Relaxed structures: C2/c Nb2O5(100) on P63/mmc MoSe2(0001)

2 cells of Nb2O5(100) on 6 of MoSe2(0001), with [001] along [1-100]; the film is strained by +3.4% and +2.0% in the plane and −1.9% along its normal. The learned potential PET-MAD placed the film on the substrate, for up to three pairs of terminations. DFT then relaxed up to 6 Å on each side of the interface, with the rest of the substrate held and the rest of the film rigid, and the same atoms of each slab alone.

The strained slab of C2/c Nb2O5(100) alone (24 Nb and 60 O atoms), relaxed in r2SCAN+rVV10:
84
Lattice="0 5.733 0 -9.9299 0 0 0 0 30.24" pbc="T T F"
O -5.293 0.484 6.528
O -0.328 0.483 6.528
O -5.451 3.351 6.528
O -0.486 3.35 6.528
O -7.835 0.391 7.248
O -2.87 0.391 7.247
Nb -6.503 1.681 7.247
Nb -1.538 1.681 7.247
O -7.875 3.257 7.247
O -2.909 3.257 7.248
Nb -9.206 4.547 7.246
Nb -4.241 4.547 7.246
O -5.961 1.772 9.055
O -0.996 1.772 9.055
O -9.748 4.639 9.055
O -4.783 4.639 9.055
O -8.114 0.819 10.392
O -3.149 0.819 10.392
O -7.593 3.688 10.392
O -2.628 3.688 10.392
Nb -6.611 2.241 10.787
Nb -1.646 2.241 10.787
Nb -9.095 5.106 10.786
Nb -4.13 5.106 10.786
O -5.699 0.261 11.549
O -0.734 0.261 11.549
O -5.043 3.129 11.55
O -0.078 3.129 11.55
O -7.516 2.015 12.642
O -2.551 2.015 12.642
O -8.191 4.881 12.649
O -3.227 4.881 12.649
Nb -6.611 0.024 13.406
Nb -1.647 0.024 13.406
Nb -9.095 2.893 13.41
Nb -4.13 2.893 13.41
O -5.071 1.421 13.797
O -0.106 1.421 13.797
O -5.667 4.29 13.801
O -0.702 4.29 13.801
O -7.272 0.558 15.122
O -2.307 0.558 15.122
O -8.434 3.417 15.127
O -3.469 3.417 15.127
O -5.068 5.423 16.447
O -0.103 5.423 16.447
O -5.672 2.555 16.45
O -0.707 2.555 16.45
Nb -6.609 1.081 16.837
Nb -1.644 1.081 16.837
Nb -9.097 3.949 16.841
Nb -4.132 3.949 16.841
O -8.191 1.952 17.602
O -3.226 1.952 17.602
O -7.518 4.829 17.603
O -2.553 4.829 17.603
O -5.709 0.863 18.699
O -0.744 0.863 18.699
O -5.034 3.73 18.692
O -0.069 3.73 18.692
Nb -9.089 1.723 19.449
Nb -4.124 1.723 19.449
Nb -6.616 4.593 19.45
Nb -1.652 4.593 19.45
O -8.123 0.279 19.859
O -3.158 0.279 19.859
O -7.584 3.147 19.852
O -2.619 3.147 19.852
O -9.732 2.203 21.192
O -4.767 2.203 21.192
O -5.975 5.068 21.193
O -1.01 5.068 21.193
O -7.829 0.726 23.035
O -2.864 0.726 23.035
Nb -9.207 2.298 22.995
Nb -4.242 2.298 22.995
O -7.876 3.592 23.031
O -2.911 3.592 23.031
Nb -6.504 5.164 22.996
Nb -1.539 5.164 22.996
O -5.288 0.635 23.713
O -0.323 0.635 23.713
O -5.451 3.502 23.718
O -0.486 3.502 23.718
